Relaxed structures: P-43m Cu3TaS4(100) on I41/a SrWO4(001)

2 cells of Cu3TaS4(100) on 2 of SrWO4(001), with [011] along [110]; the film is strained by −0.8% and −0.8% in the plane and +0.5% along its normal. The learned potential PET-MAD placed the film on the substrate, for up to three pairs of terminations. DFT then relaxed up to 6 Å on each side of the interface, with the rest of the substrate held and the rest of the film rigid, and the same atoms of each slab alone.

The interface (24 Cu, 56 O, 32 S, 14 Sr, 8 Ta and 14 W atoms), relaxed in r2SCAN+rVV10:
148
Lattice="5.4062 5.4062 0 -5.4062 5.4062 0 0 0 56" pbc="T T F"
O -0.857 1.18 6.981
O 0.85 4.234 6.98
O -0.857 6.586 6.981
O 0.85 9.64 6.98
Sr 2.697 2.704 7.932
Sr 2.697 8.11 7.932
W -0.005 5.408 7.981
W 5.401 5.408 7.981
O -1.295 4.533 8.898
O 4.111 4.533 8.898
O -4.118 6.281 8.899
O 1.288 6.281 8.899
O -1.272 1.89 9.886
O 1.267 3.517 9.887
O -1.272 7.296 9.886
O 1.267 8.923 9.887
W -0.002 2.703 10.849
W -0.002 8.109 10.849
Sr -2.705 5.406 10.861
Sr 2.701 5.406 10.861
O 0.777 1.449 11.848
O -0.78 3.958 11.848
O 0.777 6.856 11.848
O -0.779 9.364 11.848
O -3.48 3.975 12.847
O 1.926 3.975 12.847
O -1.926 6.837 12.847
O 3.48 6.837 12.847
Sr 0 0 13.836
W -2.703 2.703 13.836
W 2.703 2.703 13.836
Sr 0 5.406 13.836
O 1.431 1.926 14.824
O -1.431 3.48 14.824
O 1.431 7.332 14.824
O -1.431 8.886 14.824
O -3.975 4.629 15.808
O 1.431 4.629 15.808
O -1.431 6.183 15.808
O 3.975 6.183 15.808
Sr 0 2.703 16.797
W -2.703 5.406 16.797
W 2.703 5.406 16.797
Sr 0 8.109 16.797
O -1.926 4.134 17.785
O 3.48 4.134 17.785
O -3.48 6.678 17.785
O 1.926 6.678 17.785
O -0.777 1.272 18.769
O 0.777 4.134 18.769
O -0.777 6.679 18.769
O 0.777 9.54 18.769
W 0 0 19.757
Sr -2.703 2.703 19.757
Sr 2.703 2.703 19.757
W 0 5.406 19.757
O -1.272 4.629 20.746
O 4.134 4.629 20.746
O -4.134 6.183 20.746
O 1.272 6.183 20.746
O -1.248 7.326 21.733
O 1.249 8.893 21.733
O -1.232 1.92 21.755
O 1.233 3.487 21.755
Sr -2.703 5.407 22.707
Sr 2.703 5.407 22.699
W 0 8.11 22.734
W 0 2.704 22.779
O 0.852 1.448 23.741
O -0.851 3.96 23.74
O 0.825 6.855 23.712
O -0.824 9.365 23.712
O -3.557 3.985 24.648
O 1.771 3.998 24.608
O -1.847 6.83 24.648
O 3.637 6.816 24.608
W -2.6 2.727 25.516
W 2.603 2.682 25.516
Sr 0.026 5.55 25.738
Sr -0.024 10.671 25.738
O 1.387 1.819 26.514
O -1.385 3.59 26.514
O 1.68 7.281 26.552
O -1.678 8.94 26.552
Cu 0.002 2.705 27.66
S -4.052 4.124 28.839
S -1.354 6.695 28.839
S -1.315 1.337 28.927
S 1.316 4.075 28.927
Ta 0 8.113 30.045
Cu -2.706 2.782 30.171
Cu -2.699 8.037 30.171
Ta 0 2.707 30.263
Cu -5.339 5.402 30.253
Cu -0.066 5.417 30.253
S 1.32 6.83 31.461
S -1.32 9.396 31.461
S 1.351 1.382 31.586
S -1.351 4.032 31.585
Cu 0 2.708 32.947
Cu 0.001 8.114 32.866
S -1.314 1.37 34.303
S 1.314 4.044 34.303
S -1.314 6.777 34.303
S 1.314 9.45 34.303
Cu -2.701 2.704 35.631
Ta 0.002 2.704 35.646
Cu -2.701 8.11 35.631
Ta 0.002 8.111 35.646
Cu -0.006 5.407 35.666
Cu 5.401 5.407 35.666
S 1.334 1.387 36.992
S -1.338 4.016 36.99
S 1.334 6.793 36.992
S -1.338 9.422 36.99
Cu -0.001 2.705 38.383
Cu -0.001 8.111 38.383
S -1.314 1.37 39.777
S 1.314 4.044 39.777
S -1.314 6.777 39.777
S 1.314 9.45 39.777
Cu -2.701 2.704 41.104
Ta 0.002 2.704 41.119
Cu -0.006 5.407 41.139
Cu 5.401 5.407 41.139
Cu -2.701 8.11 41.104
Ta 0.002 8.111 41.119
S 1.334 1.387 42.465
S -1.338 4.016 42.463
S 1.334 6.793 42.465
S -1.338 9.422 42.463
Cu -0.009 8.102 43.812
Cu -0.007 2.699 43.889
S -1.332 6.777 45.184
S 1.32 9.436 45.178
S -1.311 1.389 45.299
S 1.303 4.008 45.298
Cu -2.705 2.778 46.544
Ta 0 8.104 46.507
Cu -5.335 5.398 46.557
Cu -0.082 5.402 46.554
Cu -2.702 8.032 46.553
Ta 0 2.697 46.699
S -1.378 4.068 47.899
S -4.033 6.727 47.901
S 1.336 6.762 47.885
S -1.343 9.441 47.885
Cu -0.016 8.087 49.044

The strained slab of P-43m Cu3TaS4(100) alone (24 Cu, 32 S and 8 Ta atoms), relaxed in r2SCAN+rVV10:
64
Lattice="5.4062 5.4062 0 -5.4062 5.4062 0 0 0 34.56" pbc="T T F"
Cu -0.004 2.712 6.609
S -1.339 1.374 7.767
S 1.332 4.049 7.766
S -4.038 4.082 7.757
S -1.374 6.747 7.756
Ta -0.003 8.118 8.973
Cu -2.706 2.778 9.108
Cu -5.34 5.415 9.11
Cu -0.074 5.415 9.11
Cu -2.706 8.049 9.107
Ta -0.003 2.711 9.158
S 1.312 6.802 10.371
S -1.319 9.432 10.371
S 1.332 1.379 10.478
S -1.339 4.044 10.478
Cu -0.003 2.712 11.84
Cu -0.003 8.118 11.771
S -1.317 1.374 13.201
S 1.311 4.048 13.202
S -1.317 6.78 13.201
S 1.311 9.454 13.202
Cu -2.704 2.708 14.529
Ta -0.001 2.708 14.544
Cu 2.702 2.708 14.529
Ta -0.001 8.114 14.544
Cu -0.009 5.411 14.564
Cu 5.397 5.411 14.564
S 1.331 1.391 15.89
S -1.341 4.02 15.888
S 1.331 6.797 15.89
S -1.341 9.426 15.888
Cu -0.004 2.709 17.281
Cu -0.004 8.115 17.281
S -1.317 1.374 18.675
S 1.311 4.048 18.675
S -1.317 6.78 18.675
S 1.311 9.454 18.675
Cu -2.704 2.708 20.003
Ta -0.001 2.708 20.017
Cu 2.702 2.708 20.003
Cu -0.009 5.411 20.037
Cu 5.397 5.411 20.037
Ta -0.001 8.114 20.017
S 1.331 1.391 21.363
S -1.341 4.02 21.361
S 1.331 6.797 21.363
S -1.341 9.426 21.361
Cu -0.012 8.106 22.71
Cu -0.01 2.703 22.788
S -1.336 6.781 24.082
S 1.317 9.44 24.077
S -1.314 1.393 24.197
S 1.3 4.012 24.196
Cu -2.709 2.782 25.442
Ta -0.003 8.107 25.405
Cu -5.339 5.401 25.456
Cu -0.085 5.406 25.453
Cu -2.705 8.036 25.451
Ta -0.004 2.7 25.597
S -1.381 4.072 26.797
S -4.036 6.73 26.799
S 1.333 6.766 26.783
S -1.346 9.445 26.783
Cu -0.02 8.091 27.942
